Relaxed surfaces of VSi2 (F222)

Miller indices refer to the conventional cell with roughly a = 7.9 Å, b = 4.5 Å, c = 21.0 Å. A slab's termination, or an adsorbate's site, needn't be the most stable one. Unless it was free, the lattice is the bulk crystal's, which may come from another functional.

A (001) slab (10 Si and 5 V atoms), relaxed in r2SCAN:
15
Lattice="4.5237 0 0 2.2619 3.9428 0 0 0 22.965" pbc="T T F"
Si 2.321 1.324 7.213
Si 4.464 2.619 7.213
V 0 0 7.392
Si 1.154 0.703 9.371
V 3.393 1.971 9.414
Si 5.632 3.24 9.371
V 2.262 0 11.482
Si 4.524 1.273 11.482
Si 2.262 2.67 11.482
Si 3.37 0.703 13.594
V 1.131 1.971 13.551
Si 3.416 3.24 13.594
V 0 0 15.573
Si 2.202 1.324 15.752
Si 4.583 2.619 15.752

A (313) slab (50 Si and 25 V atoms), relaxed in r2SCAN with the first 21 atoms held:
75
Lattice="7.8479 0 0 -1.9809 11.0435 0 0 0 24.1343" pbc="T T F"
Si 3.342 0.848 10.32
V 5.943 0.831 10.342
Si 0.695 0.832 10.369
Si 4.622 4.847 11.603
V 2.019 4.852 11.647
Si -0.584 4.822 11.678
Si -1.285 9.194 11.829
Si 1.386 9.175 11.887
V 3.974 9.167 11.852
Si 1.341 2.486 12.074
V 3.987 2.495 12.076
Si 6.633 2.486 12.072
Si 0.691 6.844 12.258
Si 3.346 6.824 12.322
V 5.943 6.834 12.29
V 2.031 0.13 12.503
Si 4.631 0.131 12.531
Si 7.279 0.147 12.482
Si 0.71 4.145 13.765
Si 3.352 4.121 13.84
V 5.955 4.15 13.808
Si 4.671 6.217 7.315
Si -0.589 6.224 7.395
V 1.988 6.227 7.508
Si -1.235 10.582 7.488
Si 1.395 10.581 7.529
Si 1.399 3.81 7.705
Si 6.332 3.941 7.685
V 4.005 10.602 7.66
V 3.884 3.969 7.844
Si 3.365 8.239 7.786
Si 0.603 8.283 7.816
V 5.894 8.264 8.027
Si 7.27 1.522 8.117
Si 4.587 1.562 8.087
V 2.036 1.509 8.284
Si 0.659 5.506 9.433
V 5.923 5.571 9.543
Si 3.326 5.548 9.564
Si 2.638 9.88 9.63
V 0.046 9.872 9.688
Si 5.311 9.897 9.733
V 0.011 3.166 9.853
Si 2.692 3.205 9.927
Si 5.229 3.187 9.877
Si 4.574 7.59 10.047
Si -0.585 7.534 10.132
V 1.975 7.532 10.086
Si 2.665 8.466 14.012
V 0.078 8.474 14.061
Si 5.363 8.452 14.095
Si 2.705 1.772 14.222
V 0.023 1.827 14.283
Si 5.242 1.798 14.282
Si 4.632 6.129 14.419
Si -0.558 6.123 14.54
V 2.028 6.136 14.473
Si 1.406 10.473 14.571
V 3.992 10.455 14.599
Si -1.265 10.518 14.671
V 2.039 3.458 15.87
Si -0.574 3.412 16.06
Si 4.569 3.43 16.087
V 4.02 7.772 16.114
V 3.901 1.001 16.309
Si -1.302 7.757 16.33
Si 1.461 7.751 16.311
Si 1.416 1.149 16.438
Si 6.37 1.047 16.469
V 5.95 5.399 16.496
V 0.106 9.781 16.602
Si 0.697 5.39 16.673
Si 3.329 5.473 16.669
Si 5.353 9.841 16.705
Si 2.743 9.773 16.815

A (311) slab (50 Si and 25 V atoms), relaxed in r2SCAN with the first 27 atoms held:
75
Lattice="7.8479 0 0 1.9557 10.5654 0 0 0 25.4708" pbc="T T F"
Si 0.67 1.238 11.13
Si 3.342 1.231 11.191
V 5.93 1.216 11.159
V 2.006 3.313 11.386
Si 4.606 3.32 11.412
Si 7.254 3.325 11.361
V 5.93 7.516 11.84
Si 8.533 7.502 11.799
Si 3.327 7.493 11.877
Si 4.602 9.591 12.031
V 2.006 9.588 12.064
Si 7.258 9.584 12.098
Si 2.697 5.287 12.741
Si 5.252 5.287 12.743
V 7.898 5.296 12.743
V 2.019 0.972 13.418
Si 4.607 0.993 13.39
Si 7.278 0.987 13.451
Si 3.342 3.081 13.62
V 5.943 3.069 13.645
Si 0.695 3.075 13.672
Si 7.264 7.249 14.137
V 2.019 7.272 14.1
Si 4.622 7.257 14.059
V 5.943 9.343 14.324
Si 8.539 9.347 14.29
Si 3.346 9.34 14.357
Si 8.589 7.942 7.316
Si 3.379 7.989 7.419
V 5.937 7.992 7.486
Si 7.275 10.026 7.526
Si 4.62 10.115 7.512
V 2.023 9.99 7.648
Si 5.316 5.684 8.197
Si 2.431 5.802 8.159
V 7.812 5.858 8.308
Si 4.578 1.497 8.798
Si 7.329 1.501 8.813
V 1.997 1.443 8.975
Si 8.497 3.56 9.045
Si 3.311 3.523 9.062
V 5.939 3.547 9.227
Si 4.615 7.704 9.549
V 1.999 7.784 9.626
Si 7.248 7.777 9.649
Si 8.527 9.874 9.749
Si 3.349 9.817 9.833
V 5.918 9.849 9.793
V 3.926 5.491 10.431
Si 1.296 5.52 10.453
Si 6.605 5.548 10.49
Si 6.611 5.038 14.988
Si 1.303 5.068 15.036
V 3.935 5.094 15.039
Si 0.685 0.746 15.636
Si 3.364 0.715 15.722
V 5.938 0.732 15.686
Si 7.266 2.817 15.827
V 2.022 2.797 15.859
Si 4.605 2.862 15.922
V 5.969 7.027 16.262
Si 3.333 7.025 16.446
Si 8.515 7.042 16.476
V 2.059 9.15 16.535
Si 4.591 9.047 16.721
Si 7.327 9.1 16.702
V 7.804 4.734 17.182
Si 2.425 4.803 17.322
Si 5.322 4.895 17.273
V 2.002 0.593 17.82
Si 4.602 0.519 17.946
Si 7.258 0.497 17.96
V 5.952 2.581 17.976
Si 0.716 2.605 18.142
Si 3.376 2.651 18.069

A (012) slab (50 Si and 25 V atoms), relaxed in r2SCAN:
75
Lattice="7.8856 0 0 -3.9428 11.4368 0 0 0 23.749" pbc="T T F"
Si -2.68 9.394 7.296
Si 2.576 9.481 7.391
Si 4.577 0.388 7.497
Si 7.408 0.372 7.48
V -0.05 9.425 7.488
V 2.062 0.281 7.608
Si 6.36 2.696 7.634
Si 1.361 2.688 7.678
V 3.871 2.706 7.816
Si -0.4 4.956 7.784
Si 4.514 5.104 7.816
V 2.03 5.012 7.996
Si 1.351 7.43 7.977
Si -1.34 7.458 8.02
V 3.923 7.463 8.18
Si 1.32 10.307 9.369
V 3.922 10.283 9.443
Si -1.363 10.277 9.481
Si 0.735 1.209 9.591
Si 3.273 1.188 9.616
V 5.972 1.23 9.601
V -0.04 3.534 9.795
Si 2.652 3.555 9.823
Si 5.189 3.597 9.752
Si 0.712 5.941 9.911
V -1.941 5.951 9.905
Si 3.254 5.941 9.997
Si 2.577 8.298 10.111
Si -2.633 8.322 10.206
V -0.012 8.326 10.158
Si -2.627 11.167 11.489
V -0.01 11.173 11.502
Si 2.601 11.176 11.51
Si -0.671 2.098 11.696
V 1.982 2.113 11.704
Si 4.657 2.111 11.693
Si -1.315 4.473 11.874
Si 1.231 4.473 11.874
V 3.921 4.473 11.874
V 1.982 6.834 12.045
Si -0.671 6.848 12.053
Si 4.657 6.835 12.056
Si -1.341 9.207 12.239
V 3.932 9.21 12.247
Si 1.316 9.216 12.26
Si 5.253 0.625 13.543
V -0.012 0.62 13.591
Si 2.577 0.648 13.638
Si 0.712 3.005 13.838
Si 3.254 3.005 13.752
V 5.944 2.996 13.844
Si 2.652 5.391 13.926
Si 5.189 5.349 13.997
V -0.04 5.413 13.954
V -1.914 7.716 14.148
Si 3.273 7.759 14.133
Si 0.735 7.737 14.158
V -0.021 10.1 14.306
Si 2.58 10.106 14.268
Si -2.623 10.077 14.38
V 3.923 1.483 15.568
Si 6.546 1.488 15.729
Si 1.351 1.517 15.772
V 2.03 3.934 15.753
Si 4.514 3.843 15.933
V 3.871 6.241 15.933
Si -0.4 3.991 15.965
Si -1.526 6.251 16.115
Si 1.361 6.259 16.071
V 2.062 8.666 16.141
Si -0.478 8.574 16.269
Si 4.577 8.558 16.252
V 3.893 10.958 16.261
Si -1.366 10.903 16.358
Si 1.263 10.99 16.453

A (101) slab (30 Si and 15 V atoms), relaxed in r2SCAN with the first 19 atoms held:
45
Lattice="4.5237 0 0 0 11.2197 0 0 0 25.4866" pbc="T T F"
Si 4.497 9.944 10.824
Si 3.401 7.756 10.971
Si 3.401 3.329 11.143
V 0 5.542 11.057
Si 4.497 1.141 11.29
Si 2.289 10.395 12.027
V 1.131 8.186 12.17
Si 2.262 5.99 12.251
Si 1.122 3.819 12.449
V 2.262 1.616 12.531
V 0 10.854 13.275
Si 3.384 8.651 13.356
V 3.393 4.284 13.635
Si 0 6.48 13.554
Si 0.027 2.075 13.778
Si 2.235 0.109 14.515
V 2.262 6.928 14.748
Si 1.139 9.141 14.663
Si 1.139 4.714 14.834
Si 1.056 2.102 7.437
Si 1.162 6.38 7.394
V 2.223 4.167 7.463
Si 2.414 0.015 7.804
Si 4.517 4.543 8.387
Si 4.36 8.993 8.401
V 3.399 6.785 8.551
Si 3.352 2.42 8.685
V 0.079 0.23 8.835
Si 1.121 7.287 9.643
V 2.216 9.49 9.622
Si 2.236 5.078 9.84
V 1.123 2.898 9.966
Si 2.304 0.723 10.137
Si 2.236 2.557 14.973
Si 0.031 0.552 15.638
V 3.367 9.58 15.901
Si 0.024 7.411 16.036
V 4.516 2.99 16.183
Si 3.414 5.236 16.246
V 2.311 1.08 16.903
Si 1.16 10.019 17.051
V 1.193 5.619 17.173
Si 2.328 7.714 17.275
Si 2.161 3.446 17.486
Si 0.021 0.822 17.979

A (102) slab (40 Si and 20 V atoms), relaxed in r2SCAN:
60
Lattice="4.5237 0 0 2.2619 13.1346 0 0 0 27.4048" pbc="T T F"
Si 2.338 3.605 7.363
Si 3.403 5.853 7.639
Si 2.252 8.635 7.981
Si 3.45 11.6 8.33
V 4.614 3.687 8.426
Si 4.369 1.282 8.56
V 1.133 6.515 8.668
V 4.512 9.423 8.982
V 5.664 12.343 9.351
Si 2.331 4.566 9.509
Si 3.415 7.33 9.613
V 2.218 2.094 9.659
Si 2.253 10.213 9.858
Si 3.38 13.132 10.253
Si 4.511 5.289 10.461
Si 4.49 2.843 10.717
Si 5.666 8.175 10.734
Si 4.492 11.05 11.041
Si 3.386 0.801 11.417
V 2.272 6.113 11.5
Si 2.284 3.615 11.753
V 3.393 8.978 11.762
V 2.25 11.85 12.091
V 1.12 1.551 12.484
Si 4.558 6.909 12.549
V 4.527 4.412 12.797
Si 5.661 9.739 12.777
Si 4.51 12.602 13.127
Si 3.376 2.329 13.511
Si 2.242 7.682 13.568
Si 2.242 5.221 13.837
Si 3.376 10.575 13.894
Si 4.51 0.302 14.278
Si 1.137 3.165 14.628
V 4.527 8.492 14.607
Si 4.558 5.994 14.855
V 5.643 11.352 14.921
V 2.249 1.054 15.314
V 3.393 3.925 15.643
Si 2.284 9.288 15.652
V 2.271 6.79 15.905
Si 3.385 12.102 15.988
Si 4.492 1.853 16.364
Si 1.142 4.729 16.67
Si 4.489 10.061 16.687
Si 4.51 7.614 16.944
Si 5.642 12.906 17.152
Si 2.252 2.691 17.547
V 2.218 10.809 17.746
Si 3.415 5.573 17.792
Si 2.33 8.337 17.896
V 1.14 0.56 18.054
V 4.511 3.48 18.423
V 1.132 6.388 18.737
Si 4.368 11.621 18.845
V 4.612 9.216 18.978
Si 3.449 1.303 19.075
Si 2.251 4.269 19.424
Si 3.402 7.05 19.766
Si 2.335 9.298 20.042

A (113) slab (60 Si and 30 V atoms), relaxed in r2SCAN with the first 34 atoms held:
90
Lattice="9.091 0 0 -1.169 12.0408 0 0 0 24.8294" pbc="T T F"
Si 0.082 2.841 10.703
Si 4.627 2.841 10.703
Si 0.084 0.39 10.78
Si 4.629 0.39 10.78
Si 1.216 7.475 11.034
Si 5.761 7.475 11.034
Si 1.15 5.017 11.119
Si 5.695 5.017 11.119
Si 2.308 9.618 11.505
Si 6.854 9.618 11.505
Si 2.3 2.228 11.796
Si 6.845 2.228 11.796
V 1.169 11.792 11.939
V 5.714 11.792 11.939
Si 3.417 6.848 12.153
Si 7.962 6.848 12.153
V 3.463 4.368 12.277
V 8.009 4.368 12.277
V 0.043 8.986 12.616
V 4.589 8.986 12.616
V 0.065 1.591 12.97
V 4.611 1.591 12.97
Si 3.423 11.137 13.09
Si 7.969 11.137 13.09
V 1.191 6.186 13.296
V 5.736 6.186 13.296
Si 1.232 3.72 13.435
Si 5.777 3.72 13.435
Si 2.324 8.369 13.735
Si 6.87 8.369 13.735
Si 2.376 0.923 14.126
Si 6.922 0.923 14.126
Si 1.209 10.513 14.203
Si 5.755 10.513 14.203
Si 7.025 2.371 7.328
Si 6.703 4.722 7.282
Si 2.348 1.581 7.475
Si 7.985 9.236 7.604
Si 3.46 9.289 7.638
Si 3.274 6.922 7.692
Si 8.017 6.885 7.685
Si -0.035 11.501 8.122
Si 4.506 11.577 8.114
Si 0.08 4.089 8.346
Si 4.585 4.144 8.371
V 4.577 1.744 8.537
V 0.084 1.691 8.56
Si 1.169 8.694 8.6
Si 5.708 8.721 8.636
V 1.163 6.258 8.878
V 5.722 6.289 8.879
V 2.293 10.885 9.191
V 6.848 10.886 9.186
Si 6.893 1.065 9.582
V 2.315 3.482 9.563
V 6.888 3.537 9.617
Si 2.324 0.999 9.748
Si 3.449 5.656 9.904
V 3.442 8.13 9.937
V 7.989 8.094 9.913
Si 8.027 5.642 9.959
Si 0.06 10.25 10.28
Si 4.603 10.281 10.261
Si 3.448 3.055 14.537
Si 7.984 3.081 14.533
Si 3.538 5.519 14.472
Si 8.087 5.534 14.478
Si 0.035 7.719 14.962
Si 4.588 7.7 14.962
Si 0.022 0.347 15.164
V 3.48 9.854 15.323
Si 4.574 0.261 15.412
V 8.016 9.903 15.352
V 1.2 2.43 15.696
V 5.747 2.409 15.688
Si 5.777 4.841 15.772
Si 1.222 4.854 15.765
V 2.316 7.039 15.951
V 6.86 7.052 15.961
V 1.071 11.669 16.339
V 5.726 11.688 16.299
Si 1.309 9.226 16.467
Si 5.806 9.222 16.496
V 3.505 4.168 16.634
V 8.068 4.198 16.638
Si 3.394 1.772 16.938
Si 7.941 1.822 16.928
Si -0.01 6.444 17.048
Si 4.548 6.428 17.042
Si -1.121 11.705 17.424

A (011) slab (50 Si and 25 V atoms), relaxed in r2SCAN with the first 24 atoms held:
75
Lattice="7.8856 0 0 0 10.7449 0 0 0 24.9611" pbc="T T F"
Si 1.275 1.428 11.048
V 3.943 1.428 11.048
Si 6.61 1.428 11.048
V 1.971 3.704 11.715
Si 4.64 3.72 11.702
Si 7.188 3.723 11.719
V 0 8.074 11.93
Si 5.271 8.059 11.906
Si 2.614 8.071 11.958
Si 6.557 6.007 12.348
Si 1.329 6.018 12.4
V 3.943 6.004 12.376
Si 0.698 10.358 12.604
Si 3.245 10.354 12.587
V 5.914 10.374 12.592
V 0 1.905 13.259
Si 2.667 1.905 13.259
Si 5.218 1.905 13.259
Si 0.698 4.196 13.914
Si 3.245 4.2 13.93
V 5.914 4.18 13.926
Si 1.329 8.535 14.117
V 3.943 8.55 14.141
Si 6.557 8.547 14.17
Si 4.639 2.865 7.163
Si 7.156 2.664 7.261
V 1.886 2.726 7.391
Si 5.206 7.106 7.505
Si 2.568 7.167 7.606
V 7.834 7.105 7.69
Si 6.521 5.035 7.899
Si 1.337 5.053 7.873
V 3.914 5.066 8.042
Si 3.55 9.378 8.056
Si 0.644 9.451 8.15
V 6.029 9.345 8.232
Si 5.43 1.013 8.557
Si 2.554 0.831 8.665
V 0.028 0.946 8.88
Si 3.235 3.171 9.464
Si 0.67 3.264 9.454
V 5.882 3.265 9.511
Si 1.332 7.613 9.711
V 3.93 7.587 9.766
Si 6.533 7.581 9.794
Si 2.589 5.495 10.1
Si 5.252 5.543 10.188
V 7.877 5.543 10.154
Si 4.677 9.91 10.327
V 2.022 9.902 10.357
Si 7.209 9.869 10.384
Si 2.602 6.492 14.537
Si 5.254 6.465 14.639
V 7.871 6.48 14.566
V 1.998 0.058 14.846
Si 7.19 0.114 14.783
Si 4.664 0.071 14.858
V 3.951 2.383 15.418
Si 1.305 2.339 15.517
Si 6.627 2.442 15.493
V 1.994 4.679 16.094
Si 4.526 4.593 16.301
Si 7.348 4.736 16.275
V 7.872 9.02 16.26
Si 2.619 8.99 16.422
Si 5.291 9.01 16.444
V 3.897 6.952 16.655
Si 1.267 6.958 16.814
Si 6.514 6.963 16.77
V 6.008 0.598 16.919
Si 0.64 0.506 17.088
Si 3.55 0.653 17.125
V 0.02 2.795 17.565
Si 2.74 2.91 17.709
Si 5.175 2.728 17.795

A (013) slab (60 Si and 30 V atoms), relaxed in r2SCAN with the first 36 atoms held:
90
Lattice="7.8856 0 0 0 12.5052 0 0 0 25.7787" pbc="T T F"
Si 0.698 4.83 10.882
Si 3.245 4.839 10.896
V 5.914 4.819 10.899
V 0 2.455 11.08
Si 2.667 2.455 11.08
Si 5.218 2.455 11.08
Si 0.698 0.08 11.278
Si 3.245 0.07 11.263
V 5.914 0.091 11.261
Si 5.271 10.188 11.438
V 0 10.21 11.455
Si 2.614 10.217 11.483
V 3.943 8.432 12.604
Si 6.557 8.425 12.577
Si 1.329 8.454 12.622
V 1.971 6.046 12.799
Si 4.64 6.057 12.782
Si 7.188 6.066 12.796
Si 1.275 3.682 12.98
V 3.943 3.682 12.98
Si 6.61 3.682 12.98
V 1.971 1.318 13.16
Si 4.64 1.307 13.178
Si 7.188 1.298 13.163
Si 1.329 11.415 13.338
V 3.943 11.438 13.355
Si 6.557 11.444 13.383
V 0 9.659 14.504
Si 2.614 9.652 14.477
Si 5.271 9.681 14.522
Si 0.698 7.284 14.682
Si 3.245 7.293 14.696
V 5.914 7.273 14.699
V 0 4.909 14.88
Si 2.667 4.909 14.88
Si 5.218 4.909 14.88
Si 2.459 12.469 7.235
Si 5.262 0.019 7.33
Si 3.453 10.129 7.449
V 7.833 12.421 7.364
Si 0.629 10.132 7.45
V 5.991 10.084 7.568
Si 5.215 7.722 7.661
Si 2.572 7.819 7.731
V 7.835 7.791 7.83
Si 1.337 5.924 8.702
Si 6.539 5.944 8.741
Si 4.61 3.567 8.907
Si 7.419 3.576 8.873
V 3.923 5.987 8.873
Si 1.257 1.236 9.001
Si 6.527 1.317 9.028
V 2.032 3.569 9.082
V 3.897 1.174 9.185
V 1.993 11.313 9.376
Si 4.638 11.337 9.359
Si 7.179 11.357 9.396
Si 1.319 8.969 9.542
V 3.928 8.966 9.617
Si 6.534 8.986 9.637
Si 2.576 7.163 10.648
Si 5.264 7.205 10.719
V 7.876 7.199 10.698
Si 3.25 2.549 15.045
V 5.932 2.546 15.119
Si 0.714 2.551 15.135
Si 5.284 0.164 15.243
Si 2.585 0.22 15.309
V 7.883 0.182 15.281
V 3.942 10.928 16.328
Si 6.559 10.862 16.307
Si 1.336 10.898 16.385
V 2.049 8.532 16.604
V 3.874 6.134 16.686
Si 7.272 8.4 16.745
Si 4.657 8.505 16.76
V 2.031 3.808 16.884
Si 6.458 6.087 16.872
Si 1.245 6.165 16.863
Si 4.527 3.774 17.046
V 3.936 1.387 17.066
Si 7.483 3.846 17.092
Si 6.569 1.426 17.234
Si 1.374 1.441 17.278
V 7.852 12.084 18.114
Si 2.588 12.057 18.221
Si 5.2 12.184 18.299
Si 0.646 9.696 18.392
V 5.984 9.909 18.389
Si 3.465 9.786 18.506
